Relaxed structures from a DFT study of interstitial Al at the Lomer edge dislocation in Si (Fd-3m)

They can include metastable forms and reference structures, such as a clean host or a free molecule. Learned potentials proposed many of the starting structures, and made any amorphous part.

The defect in the dipole's cell (AlSi560, net moment 0.9 μB), relaxed in r2SCAN:
561
Lattice="19.118 -19.3038 -1.9265 19.1181 19.3038 1.9234 0 0 15.3992" pbc="T T T"
Si 19.201 -17.248 0
Si 21.218 -15.866 -0.001
Si 17.4 -15.831 0.002
Si 15.893 -11.678 0
Si 19.63 -11.738 0
Si 23.47 -11.735 -0.001
Si 12.125 -11.553 0
Si 25.451 -10.372 -0.001
Si 10.192 -10.289 -0.001
Si 14.049 -10.291 -0.001
Si 17.784 -10.318 -0.001
Si 21.554 -10.345 -0.001
Si 8.274 -6.471 -0.001
Si 12.117 -6.47 -0.001
Si 15.828 -6.308 -0.001
Si 19.531 -6.195 -0.001
Si 23.393 -6.17 0
Si 27.346 -6.047 -0.001
Si 31.277 -6.047 -0.002
Si 10.195 -5.237 -0.001
Si 6.491 -5.022 -0.001
Si 13.9 -5.021 -0.002
Si 17.581 -4.815 -0.001
Si 21.396 -4.808 -0.001
Si 25.288 -4.749 0
Si 33.338 -4.745 -0.003
Si 29.314 -4.596 -0.002
Si 9.006 -1.244 -0.002
Si 11.388 -1.243 -0.001
Al 29.27 -1.175 -0.001
Si 5.413 -0.765 0
Si 14.979 -0.764 -0.002
Si 1.543 -0.709 0
Si 18.844 -0.708 -0.001
Si 22.701 -0.671 0
Si 35.913 -0.67 -0.003
Si 26.609 -0.533 0.001
Si 31.98 -0.543 -0.003
Si 18.853 -18.592 1.925
Si 17.584 -14.479 1.928
Si 21.396 -14.496 1.924
Si 19.535 -13.103 1.925
Si 23.398 -13.136 1.923
Si 15.828 -12.99 1.926
Si 10.194 -9.009 1.924
Si 14.05 -9.008 1.924
Si 17.784 -8.982 1.924
Si 21.553 -8.955 1.924
Si 25.449 -8.938 1.924
Si 29.312 -8.932 1.924
Si 8.262 -7.745 1.924
Si 12.126 -7.745 1.924
Si 15.894 -7.621 1.924
Si 19.629 -7.562 1.924
Si 23.472 -7.57 1.925
Si 27.377 -7.488 1.927
Si 10.196 -3.991 1.924
Si 6.586 -3.721 1.924
Si 13.809 -3.719 1.923
Si 17.392 -3.459 1.924
Si 21.212 -3.439 1.925
Si 25.143 -3.351 1.922
Si 33.48 -3.348 1.92
Si 29.312 -3.129 1.938
Si 8.508 -2.476 1.923
Si 11.885 -2.477 1.924
Si 4.989 -2.098 1.925
Si 15.406 -2.095 1.923
Si 19.199 -2.049 1.924
Si 23.048 -2.015 1.924
Si 35.577 -2.018 1.923
Si 27.038 -1.897 1.947
Si 31.578 -1.903 1.946
Si 7.942 1.895 1.924
Si 12.451 1.895 1.923
Si 3.94 2.022 1.925
Si 16.449 2.023 1.922
Si 20.301 2.053 1.924
Si 24.079 2.112 1.936
Si 34.534 2.114 1.934
Si 10.197 3.11 1.924
Si 6.046 3.342 1.924
Si 14.345 3.344 1.922
Si 18.288 3.441 1.922
Si 22.097 3.476 1.924
Si 25.684 3.728 1.927
Si 32.929 3.73 1.926
Si 29.307 3.997 1.923
Si 8.258 7.481 1.925
Si 12.13 7.482 1.924
Si 16.035 7.57 1.923
Si 19.874 7.568 1.923
Si 23.61 7.625 1.923
Si 27.378 7.75 1.924
Si 10.195 8.924 1.924
Si 14.057 8.932 1.923
Si 17.951 8.96 1.923
Si 21.72 8.986 1.922
Si 25.454 9.012 1.923
Si 23.682 12.995 1.923
Si 16.113 13.135 1.923
Si 19.977 13.109 1.923
Si 18.113 14.497 1.923
Si 21.929 14.488 1.923
Si 27.611 2.488 1.963
Si 31.002 2.488 1.96
Si 19.201 -17.248 3.849
Si 21.218 -15.867 3.848
Si 19.63 -11.737 3.85
Si 23.47 -11.734 3.848
Si 12.124 -11.554 3.85
Si 25.451 -10.372 3.849
Si 10.192 -10.29 3.849
Si 14.049 -10.292 3.849
Si 17.784 -10.317 3.85
Si 21.554 -10.345 3.849
Si 8.274 -6.471 3.849
Si 12.117 -6.47 3.849
Si 15.828 -6.308 3.849
Si 19.532 -6.194 3.849
Si 23.397 -6.167 3.848
Si 10.195 -5.237 3.849
Si 6.491 -5.021 3.849
Si 13.9 -5.021 3.848
Si 17.581 -4.815 3.849
Si 21.397 -4.808 3.85
Si 9.006 -1.244 3.848
Si 11.388 -1.243 3.849
Si 5.414 -0.765 3.85
Si 14.979 -0.764 3.848
Si 18.845 -0.708 3.849
Si 35.908 -0.666 3.849
Si 7.548 0.545 3.849
Si 12.846 0.546 3.848
Si 3.606 0.668 3.85
Si 16.786 0.67 3.847
Si 20.655 0.71 3.848
Si 10.195 4.571 3.849
Si 6.172 4.74 3.849
Si 14.217 4.74 3.848
Si 18.106 4.809 3.848
Si 8.234 6.034 3.849
Si 12.157 6.035 3.848
Si 16.108 6.168 3.848
Si 19.966 6.202 3.848
Si 23.672 6.314 3.849
Si 27.387 6.475 3.848
Si 31.231 6.475 3.847
Si 17.953 10.349 3.848
Si 21.723 10.322 3.847
Si 25.456 10.296 3.848
Si 14.058 10.365 3.849
Si 16.035 11.734 3.849
Si 19.878 11.742 3.848
Si 23.612 11.683 3.848
Si 22.121 15.844 3.848
Si 18.297 15.867 3.848
Si 20.312 17.252 3.849
Si 17.394 -15.838 3.851
Si 15.894 -11.677 3.851
Si 27.343 -6.048 3.855
Si 31.28 -6.049 3.854
Si 25.293 -4.745 3.852
Si 33.335 -4.742 3.85
Si 29.314 -4.608 3.872
Si 1.543 -0.709 3.85
Si 22.711 -0.666 3.852
Si 26.64 -0.537 3.861
Si 31.974 -0.539 3.858
Si 24.513 0.772 3.852
Si 34.107 0.774 3.852
Si 28.119 1.233 3.864
Si 30.498 1.233 3.864
Si 21.915 4.826 3.851
Si 25.601 5.028 3.853
Si 33.017 5.029 3.853
Si 29.309 5.242 3.851
Si 12.131 11.814 3.852
Si 18.851 -18.593 5.774
Si 17.582 -14.481 5.774
Si 21.396 -14.496 5.773
Si 19.534 -13.104 5.774
Si 23.397 -13.137 5.773
Si 15.826 -12.992 5.774
Si 10.194 -9.009 5.774
Si 14.05 -9.008 5.774
Si 17.784 -8.981 5.774
Si 21.554 -8.954 5.773
Si 25.448 -8.94 5.776
Si 29.312 -8.931 5.774
Si 8.262 -7.745 5.774
Si 12.126 -7.745 5.774
Si 15.894 -7.621 5.774
Si 19.63 -7.561 5.774
Si 23.473 -7.568 5.774
Si 27.373 -7.49 5.778
Si 10.196 -3.991 5.774
Si 6.586 -3.721 5.774
Si 13.809 -3.719 5.773
Si 17.393 -3.459 5.774
Si 21.215 -3.438 5.775
Si 25.157 -3.347 5.776
Si 33.464 -3.343 5.774
Si 29.309 -3.118 5.774
Si 8.508 -2.476 5.773
Si 11.885 -2.477 5.774
Si 4.988 -2.098 5.774
Si 15.406 -2.096 5.773
Si 19.201 -2.05 5.773
Si 23.055 -2.02 5.774
Si 35.57 -2.021 5.773
Si 27.051 -1.9 5.775
Si 31.567 -1.901 5.774
Si 7.942 1.895 5.774
Si 12.451 1.895 5.773
Si 3.94 2.022 5.775
Si 16.449 2.023 5.772
Si 20.302 2.053 5.773
Si 24.089 2.102 5.777
Si 34.526 2.105 5.776
Si 27.617 2.481 5.779
Si 31 2.48 5.779
Si 10.197 3.11 5.773
Si 6.046 3.342 5.774
Si 14.345 3.344 5.772
Si 18.289 3.439 5.771
Si 22.105 3.467 5.773
Si 25.691 3.721 5.774
Si 32.923 3.723 5.774
Si 29.309 3.992 5.774
Si 8.258 7.481 5.775
Si 12.131 7.482 5.774
Si 16.035 7.57 5.773
Si 19.873 7.569 5.773
Si 23.61 7.626 5.774
Si 27.379 7.749 5.774
Si 10.196 8.924 5.775
Si 14.057 8.932 5.774
Si 17.95 8.96 5.773
Si 21.72 8.987 5.773
Si 25.454 9.011 5.773
Si 23.682 12.995 5.772
Si 16.11 13.137 5.773
Si 19.977 13.11 5.773
Si 18.112 14.498 5.774
Si 21.929 14.488 5.773
Si 19.2 -17.249 7.698
Si 21.217 -15.867 7.698
Si 17.394 -15.838 7.696
Si 15.893 -11.677 7.698
Si 19.631 -11.736 7.698
Si 23.469 -11.736 7.698
Si 12.124 -11.554 7.698
Si 25.449 -10.376 7.698
Si 10.192 -10.29 7.699
Si 14.049 -10.292 7.699
Si 17.784 -10.317 7.699
Si 21.555 -10.344 7.698
Si 8.274 -6.471 7.699
Si 12.116 -6.47 7.698
Si 15.828 -6.308 7.698
Si 19.532 -6.194 7.699
Si 23.395 -6.168 7.699
Si 27.348 -6.038 7.699
Si 31.274 -6.039 7.698
Si 10.195 -5.237 7.699
Si 6.491 -5.021 7.699
Si 13.9 -5.021 7.698
Si 17.581 -4.815 7.698
Si 21.397 -4.808 7.699
Si 25.289 -4.745 7.699
Si 33.336 -4.743 7.697
Si 29.313 -4.578 7.698
Si 9.006 -1.244 7.698
Si 11.388 -1.243 7.698
Si 5.413 -0.765 7.699
Si 14.98 -0.764 7.698
Si 1.542 -0.709 7.699
Si 18.846 -0.707 7.698
Si 22.714 -0.667 7.699
Si 35.905 -0.667 7.697
Si 26.653 -0.545 7.699
Si 31.961 -0.545 7.697
Si 7.548 0.545 7.699
Si 12.846 0.546 7.698
Si 3.606 0.668 7.699
Si 16.787 0.67 7.697
Si 20.657 0.71 7.697
Si 24.522 0.765 7.697
Si 34.098 0.766 7.697
Si 28.117 1.24 7.697
Si 30.498 1.24 7.698
Si 10.195 4.571 7.698
Si 6.172 4.74 7.699
Si 14.217 4.74 7.697
Si 18.107 4.808 7.696
Si 21.917 4.824 7.696
Si 25.603 5.025 7.698
Si 33.015 5.026 7.698
Si 29.31 5.24 7.698
Si 8.234 6.034 7.699
Si 12.157 6.035 7.698
Si 16.109 6.167 7.696
Si 19.968 6.201 7.696
Si 23.674 6.312 7.697
Si 27.387 6.473 7.698
Si 31.231 6.474 7.697
Si 21.722 10.323 7.697
Si 25.457 10.296 7.697
Si 14.059 10.363 7.701
Si 17.952 10.35 7.697
Si 16.034 11.735 7.698
Si 19.877 11.743 7.698
Si 23.612 11.683 7.697
Si 12.135 11.812 7.704
Si 22.12 15.844 7.698
Si 18.293 15.868 7.699
Si 20.31 17.251 7.698
Si 18.852 -18.593 9.622
Si 17.583 -14.48 9.619
Si 21.396 -14.496 9.623
Si 19.535 -13.103 9.622
Si 23.397 -13.137 9.623
Si 15.827 -12.99 9.623
Si 10.194 -9.009 9.623
Si 14.05 -9.007 9.623
Si 17.784 -8.982 9.624
Si 21.553 -8.954 9.624
Si 25.448 -8.94 9.621
Si 29.312 -8.931 9.623
Si 8.262 -7.745 9.624
Si 12.126 -7.745 9.623
Si 15.894 -7.621 9.624
Si 19.629 -7.561 9.624
Si 23.472 -7.569 9.624
Si 27.373 -7.49 9.619
Si 10.196 -3.991 9.623
Si 6.585 -3.72 9.624
Si 13.809 -3.719 9.623
Si 17.393 -3.459 9.623
Si 21.215 -3.438 9.624
Si 25.156 -3.347 9.623
Si 33.465 -3.343 9.621
Si 29.309 -3.118 9.623
Si 8.508 -2.476 9.623
Si 11.885 -2.477 9.623
Si 4.988 -2.098 9.624
Si 15.406 -2.096 9.623
Si 19.2 -2.049 9.623
Si 23.054 -2.019 9.623
Si 35.57 -2.021 9.621
Si 27.05 -1.9 9.622
Si 31.567 -1.902 9.62
Si 7.942 1.895 9.623
Si 12.451 1.895 9.623
Si 3.94 2.021 9.624
Si 16.449 2.023 9.621
Si 20.301 2.053 9.621
Si 24.088 2.103 9.618
Si 34.525 2.105 9.618
Si 27.616 2.48 9.616
Si 31 2.479 9.617
Si 10.197 3.11 9.623
Si 6.046 3.342 9.624
Si 14.345 3.344 9.622
Si 18.288 3.44 9.62
Si 22.105 3.468 9.619
Si 25.691 3.721 9.621
Si 32.923 3.723 9.622
Si 29.308 3.991 9.621
Si 8.259 7.481 9.624
Si 12.131 7.481 9.623
Si 16.037 7.567 9.622
Si 19.872 7.569 9.62
Si 23.609 7.627 9.62
Si 27.379 7.749 9.622
Si 10.196 8.924 9.624
Si 14.06 8.928 9.623
Si 17.95 8.961 9.622
Si 21.719 8.987 9.621
Si 25.454 9.012 9.622
Si 23.682 12.995 9.622
Si 16.11 13.136 9.623
Si 19.976 13.11 9.623
Si 18.112 14.497 9.623
Si 21.929 14.488 9.623
Si 19.2 -17.249 11.547
Si 21.217 -15.866 11.548
Si 17.399 -15.832 11.546
Si 15.893 -11.678 11.549
Si 19.629 -11.738 11.548
Si 23.47 -11.735 11.548
Si 12.125 -11.553 11.548
Si 25.451 -10.373 11.547
Si 10.192 -10.289 11.549
Si 14.049 -10.291 11.549
Si 17.784 -10.318 11.549
Si 21.554 -10.346 11.548
Si 8.274 -6.471 11.549
Si 12.117 -6.47 11.548
Si 15.828 -6.308 11.548
Si 19.532 -6.195 11.549
Si 27.342 -6.047 11.543
Si 31.28 -6.048 11.541
Si 10.195 -5.237 11.548
Si 6.491 -5.021 11.548
Si 13.9 -5.021 11.548
Si 17.581 -4.815 11.548
Si 21.397 -4.808 11.548
Si 25.291 -4.744 11.546
Si 33.335 -4.743 11.544
Si 29.313 -4.607 11.526
Si 9.006 -1.243 11.548
Si 11.388 -1.243 11.548
Si 5.413 -0.765 11.549
Si 14.979 -0.763 11.548
Si 1.543 -0.709 11.548
Si 18.845 -0.707 11.547
Si 22.71 -0.666 11.547
Si 35.907 -0.666 11.544
Si 26.638 -0.536 11.537
Si 31.974 -0.54 11.536
Si 7.548 0.545 11.549
Si 12.846 0.546 11.547
Si 3.606 0.668 11.549
Si 16.786 0.671 11.546
Si 20.655 0.711 11.545
Si 24.512 0.773 11.542
Si 34.106 0.773 11.542
Si 28.118 1.232 11.53
Si 30.498 1.232 11.532
Si 10.195 4.571 11.548
Si 6.171 4.74 11.549
Si 14.217 4.74 11.547
Si 18.107 4.808 11.546
Si 21.914 4.827 11.541
Si 25.601 5.028 11.542
Si 33.016 5.029 11.543
Si 29.309 5.242 11.544
Si 8.234 6.034 11.549
Si 12.157 6.034 11.548
Si 16.109 6.167 11.547
Si 19.966 6.203 11.544
Si 23.672 6.314 11.545
Si 27.386 6.474 11.547
Si 31.231 6.475 11.547
Si 17.953 10.35 11.547
Si 21.723 10.322 11.547
Si 25.456 10.296 11.547
Si 14.059 10.362 11.545
Si 16.034 11.734 11.548
Si 19.877 11.742 11.547
Si 23.612 11.683 11.547
Si 12.135 11.812 11.544
Si 22.119 15.844 11.548
Si 18.293 15.868 11.548
Si 20.31 17.251 11.547
Si 23.396 -6.167 11.55
Si 31.577 -1.903 13.449
Si 27.611 2.488 13.432
Si 31.001 2.488 13.435
Si 18.854 -18.589 13.473
Si 17.582 -14.48 13.473
Si 21.395 -14.496 13.473
Si 19.534 -13.103 13.473
Si 23.397 -13.137 13.473
Si 15.825 -12.991 13.474
Si 10.194 -9.009 13.474
Si 14.05 -9.007 13.473
Si 17.784 -8.982 13.474
Si 21.553 -8.956 13.473
Si 25.448 -8.938 13.473
Si 29.312 -8.932 13.472
Si 8.261 -7.745 13.474
Si 12.126 -7.744 13.473
Si 15.894 -7.621 13.473
Si 19.629 -7.562 13.473
Si 23.471 -7.57 13.473
Si 27.376 -7.489 13.47
Si 10.196 -3.991 13.473
Si 6.586 -3.721 13.473
Si 13.809 -3.719 13.473
Si 17.392 -3.459 13.473
Si 21.211 -3.439 13.474
Si 25.142 -3.351 13.478
Si 33.479 -3.348 13.473
Si 29.312 -3.127 13.46
Si 8.508 -2.476 13.473
Si 11.885 -2.477 13.473
Si 4.989 -2.098 13.474
Si 15.406 -2.095 13.472
Si 19.199 -2.048 13.472
Si 23.047 -2.015 13.473
Si 35.577 -2.019 13.471
Si 27.037 -1.897 13.45
Si 7.941 1.895 13.473
Si 12.451 1.895 13.473
Si 3.94 2.022 13.474
Si 16.449 2.023 13.471
Si 20.3 2.053 13.47
Si 24.077 2.114 13.457
Si 34.532 2.113 13.461
Si 10.197 3.11 13.473
Si 6.046 3.342 13.474
Si 14.345 3.344 13.471
Si 18.288 3.441 13.47
Si 22.096 3.477 13.467
Si 25.683 3.728 13.468
Si 32.929 3.729 13.47
Si 29.306 3.997 13.473
Si 8.258 7.481 13.474
Si 12.131 7.482 13.473
Si 16.036 7.569 13.472
Si 19.874 7.568 13.47
Si 23.61 7.625 13.472
Si 27.379 7.75 13.472
Si 10.196 8.924 13.473
Si 14.058 8.931 13.472
Si 17.951 8.96 13.472
Si 21.72 8.986 13.472
Si 25.454 9.012 13.472
Si 23.682 12.995 13.472
Si 16.11 13.137 13.474
Si 19.977 13.109 13.473
Si 18.112 14.497 13.472
Si 21.929 14.488 13.473
Si 7.548 0.545 15.398
Si 12.846 0.546 15.397
Si 3.606 0.669 15.399
Si 16.786 0.671 15.396
Si 20.653 0.714 15.396
Si 24.469 0.807 15.395
Si 34.138 0.802 15.398
Si 28.081 1.303 15.396
Si 30.528 1.3 15.398
Si 10.195 4.571 15.398
Si 6.171 4.74 15.399
Si 14.217 4.74 15.397
Si 18.107 4.809 15.396
Si 21.916 4.826 15.396
Si 25.604 5.025 15.397
Si 33.013 5.027 15.398
Si 29.309 5.243 15.398
Si 8.234 6.034 15.399
Si 12.157 6.035 15.398
Si 16.108 6.168 15.396
Si 19.967 6.203 15.396
Si 23.674 6.313 15.397
Si 27.386 6.475 15.398
Si 31.231 6.476 15.397
Si 17.953 10.349 15.397
Si 21.723 10.322 15.397
Si 25.456 10.296 15.397
Si 14.058 10.365 15.397
Si 16.035 11.733 15.397
Si 19.877 11.742 15.397
Si 23.612 11.683 15.397
Si 12.132 11.814 15.396
Si 22.121 15.844 15.398
Si 18.297 15.866 15.398
Si 20.312 17.251 15.397
